Relaxed surfaces of Cd2MnMgTe4 (I-4)

Miller indices refer to the conventional cell with roughly a = 6.5 Å, c = 13.0 Å. A slab's termination, or an adsorbate's site, needn't be the most stable one. Unless it was free, the lattice is the bulk crystal's, which may come from another functional.

A (110) slab (12 Cd, 6 Mg, 6 Mn and 24 Te atoms), relaxed in r2SCAN with the first 16 atoms held:
48
Lattice="7.9326 0 0 2.6455 14.9582 0 0 0 25.9191" pbc="T T F"
Mg 3.966 0 11.832
Te 6.613 0.901 11.77
Cd 6.611 3.74 11.832
Mg 1.323 7.479 11.832
Te 3.969 8.38 11.77
Cd 3.967 11.219 11.832
Te 1.356 4.684 11.894
Te 6.645 12.163 11.894
Cd 0 0 14.122
Te 2.662 0.998 14.095
Mn 2.645 3.74 14.122
Te 5.235 4.636 14.149
Cd 5.289 7.479 14.122
Te 7.951 8.477 14.095
Mn 7.934 11.219 14.122
Te 2.592 12.115 14.149
Te 1.429 4.565 7.023
Te 6.718 12.044 7.023
Te 6.775 0.849 7.13
Te 4.131 8.328 7.13
Mg 6.991 3.478 7.831
Cd 1.713 7.191 7.837
Mg 4.348 10.957 7.831
Cd 7.002 14.67 7.837
Mn 7.889 0.033 9.468
Cd 2.59 3.771 9.459
Te 5.273 4.759 9.542
Mn 5.246 7.512 9.468
Cd 7.879 11.25 9.459
Te 2.629 12.238 9.542
Te 2.563 0.915 9.602
Te 7.852 8.394 9.602
Te 1.283 4.674 16.297
Te 6.572 12.153 16.297
Te 6.596 0.97 16.438
Te 3.953 8.449 16.438
Cd 3.894 0.041 16.507
Mg 6.569 3.774 16.492
Cd 9.183 7.52 16.507
Mg 3.926 11.253 16.492
Cd 3.024 3.471 18.114
Mn 5.662 7.215 18.114
Cd 8.313 10.95 18.114
Mn 3.018 14.695 18.114
Te 2.682 0.836 18.918
Te 5.416 4.656 18.857
Te 7.971 8.316 18.918
Te 2.773 12.135 18.857

A (102) slab (20 Cd, 10 Mg, 10 Mn and 40 Te atoms), relaxed in r2SCAN with the first 16 atoms held:
80
Lattice="12.9546 0 0 -6.4773 18.3197 0 0 0 23.6324" pbc="T T F"
Cd 3.239 2.291 11.83
Cd 9.716 2.291 11.83
Mn 3.239 6.871 11.83
Mn 9.716 6.871 11.83
Te -1.682 9.128 11.827
Te 4.795 9.128 11.827
Mg -3.239 11.45 11.83
Mg 3.239 11.45 11.83
Te -1.594 13.711 11.77
Te 4.883 13.711 11.77
Cd -3.239 16.03 11.83
Cd 3.239 16.03 11.83
Te 4.921 0.003 11.862
Te 11.398 0.003 11.862
Te 4.833 4.64 11.859
Te 11.31 4.64 11.859
Te -1.524 4.558 7.048
Te 4.954 4.558 7.048
Te -1.488 9.135 7.016
Te 4.99 9.135 7.016
Te 4.979 0.068 7.11
Te 11.457 0.068 7.11
Te -1.394 13.749 7.104
Te 5.083 13.749 7.104
Mn 3.718 2.314 7.825
Mn 10.196 2.314 7.825
Mg 3.695 6.862 7.801
Mg 10.173 6.862 7.801
Cd -2.759 11.454 7.833
Cd 3.718 11.454 7.833
Cd -2.756 16.036 7.854
Cd 3.722 16.036 7.854
Cd -0.064 9.162 9.443
Cd 6.413 9.162 9.443
Mg 6.44 0.009 9.467
Mg 12.917 0.009 9.467
Te 1.613 2.272 9.504
Te 8.091 2.272 9.504
Cd -0.065 4.58 9.455
Cd 6.412 4.58 9.455
Mn -0.046 13.741 9.466
Mn 6.431 13.741 9.466
Te 1.636 6.873 9.61
Te 8.114 6.873 9.61
Te 1.558 11.509 9.594
Te 8.035 11.509 9.594
Te -4.956 15.997 9.562
Te 1.521 15.997 9.562
Te 1.592 6.851 14.017
Te 8.069 6.851 14.017
Te 1.52 2.244 14.095
Te 7.997 2.244 14.095
Te 1.649 11.453 14.123
Te 8.127 11.453 14.123
Te -4.914 16.082 14.129
Te 1.563 16.082 14.129
Mg -0.038 4.576 14.202
Mg 6.44 4.576 14.202
Cd -0.066 9.173 14.211
Cd 6.411 9.173 14.211
Cd -0.063 13.733 14.207
Cd 6.415 13.733 14.207
Mn -0.052 18.307 14.194
Mn 6.425 18.307 14.194
Cd 3.722 2.273 15.805
Cd 10.2 2.273 15.805
Cd 3.708 6.881 15.824
Cd 10.185 6.881 15.824
Mg -2.777 16.019 15.847
Mg 3.701 16.019 15.847
Mn -2.764 11.445 15.851
Mn 3.714 11.445 15.851
Te -1.419 18.281 16.538
Te 5.058 18.281 16.538
Te -1.447 4.579 16.594
Te 5.03 4.579 16.594
Te -1.506 9.213 16.63
Te 4.972 9.213 16.63
Te -1.54 13.703 16.601
Te 4.937 13.703 16.601

A (001) slab (8 Cd, 4 Mg, 4 Mn and 16 Te atoms), relaxed in r2SCAN with the first 12 atoms held:
32
Lattice="6.4773 0 0 0 12.9546 0 0 0 27.3334" pbc="T T F"
Te 1.557 1.594 12.026
Te 4.921 4.883 12.026
Te 1.557 8.072 12.026
Te 4.921 11.36 12.026
Cd 3.239 0 13.667
Mg 0 3.239 13.667
Cd 3.239 6.477 13.667
Mg 0 9.716 13.667
Te 4.833 1.682 15.308
Te 1.644 4.795 15.308
Te 4.833 8.159 15.308
Te 1.644 11.273 15.308
Cd 0.007 3.232 8.725
Cd 0.007 9.709 8.725
Te 4.665 1.326 8.785
Te 1.823 5.14 8.786
Te 4.665 7.803 8.785
Te 1.823 11.618 8.786
Cd 3.244 3.234 10.412
Mn 0.005 6.472 10.404
Cd 3.244 9.711 10.412
Mn 0.005 12.949 10.404
Mn 3.238 3.237 16.972
Mn 3.238 9.714 16.972
Cd 6.476 0 17.072
Cd 6.476 6.477 17.072
Mg 3.238 6.472 17.434
Mg 3.238 12.95 17.434
Te 1.589 1.78 18.538
Te 4.89 4.69 18.536
Te 1.589 8.258 18.538
Te 4.89 11.168 18.536

A (110) slab (24 Cd, 12 Mg, 12 Mn and 48 Te atoms), relaxed in r2SCAN:
96
Lattice="15.8651 0 0 -5.287 14.9582 0 0 0 28.1741" pbc="T T F"
Te 7.837 2.754 6.992
Te -2.739 10.233 6.992
Te 10.555 6.682 7.062
Te -0.021 14.162 7.062
Cd 10.073 4.098 7.802
Cd -0.503 11.577 7.802
Mn 7.5 0.31 7.949
Mn 12.789 7.789 7.949
Te 6.567 6.616 9.206
Te -4.009 14.095 9.206
Cd 6.461 3.815 9.293
Cd 11.75 11.294 9.293
Mg 3.876 0.091 9.361
Te 3.836 2.854 9.368
Te -1.2 6.49 9.438
Mg 9.165 7.57 9.361
Te 9.125 10.333 9.368
Te 4.089 13.969 9.438
Te 11.945 2.758 9.527
Te 1.369 10.237 9.527
Mg 11.76 0.113 10.194
Mg 1.184 7.592 10.194
Cd 14.39 3.849 10.26
Cd 3.814 11.328 10.26
Te 8.044 2.813 11.632
Te 10.623 6.439 11.613
Te -2.532 10.292 11.632
Te 0.047 13.918 11.613
Mn 2.851 3.603 11.714
Cd 5.568 7.283 11.664
Mn 8.14 11.082 11.714
Cd -5.008 14.762 11.664
Mn 10.624 3.702 11.824
Mn 0.048 11.181 11.824
Te 2.834 6.364 11.921
Cd -2.605 7.472 11.866
Te 8.123 13.843 11.921
Cd 2.684 14.951 11.866
Te 0.247 2.687 12.019
Te 5.536 10.166 12.019
Mg 6.748 3.655 13.941
Mg -3.828 11.134 13.941
Te 4.087 2.754 14.037
Te 12.009 2.763 14.002
Cd 9.383 7.379 13.969
Te 1.433 10.242 14.002
Te 9.376 10.234 14.037
Cd -1.193 14.858 13.969
Te -1.234 6.45 14.135
Te 4.055 13.929 14.135
Mg -1.198 3.64 14.23
Te 6.69 6.454 14.169
Cd 1.46 7.394 14.199
Mg 4.091 11.119 14.23
Te -3.886 13.933 14.169
Cd 6.749 14.873 14.199
Te 8.125 2.611 16.155
Te -2.451 10.09 16.155
Cd 2.664 3.71 16.304
Te 10.811 6.428 16.25
Mn 5.341 7.45 16.345
Cd 7.953 11.189 16.304
Te 0.234 13.908 16.25
Mn -5.235 14.929 16.345
Te 0.03 2.699 16.538
Cd 10.853 3.544 16.507
Mn -2.444 7.329 16.461
Te 5.319 10.178 16.538
Cd 0.277 11.023 16.507
Mn 2.845 14.808 16.461
Te 2.76 6.54 16.557
Te 8.049 14.019 16.557
Cd 6.453 3.848 17.911
Cd 11.742 11.327 17.911
Mg 3.811 0.098 17.973
Mg 9.1 7.578 17.973
Te 6.67 6.517 18.642
Te -3.906 13.996 18.642
Te 4.054 2.711 18.734
Te 9.343 10.191 18.734
Mg 11.785 0.057 18.81
Te -1.408 6.648 18.805
Mg 1.209 7.536 18.81
Te 3.881 14.128 18.805
Cd 14.423 3.852 18.879
Cd 3.847 11.331 18.879
Te 11.816 2.825 18.964
Te 1.24 10.304 18.964
Mn 2.199 4.05 20.218
Mn 7.488 11.529 20.218
Cd 15.36 0.353 20.366
Cd 4.783 7.833 20.366
Te 2.506 6.521 21.11
Te 7.795 14.001 21.11
Te 0.015 2.909 21.181
Te 5.304 10.388 21.181
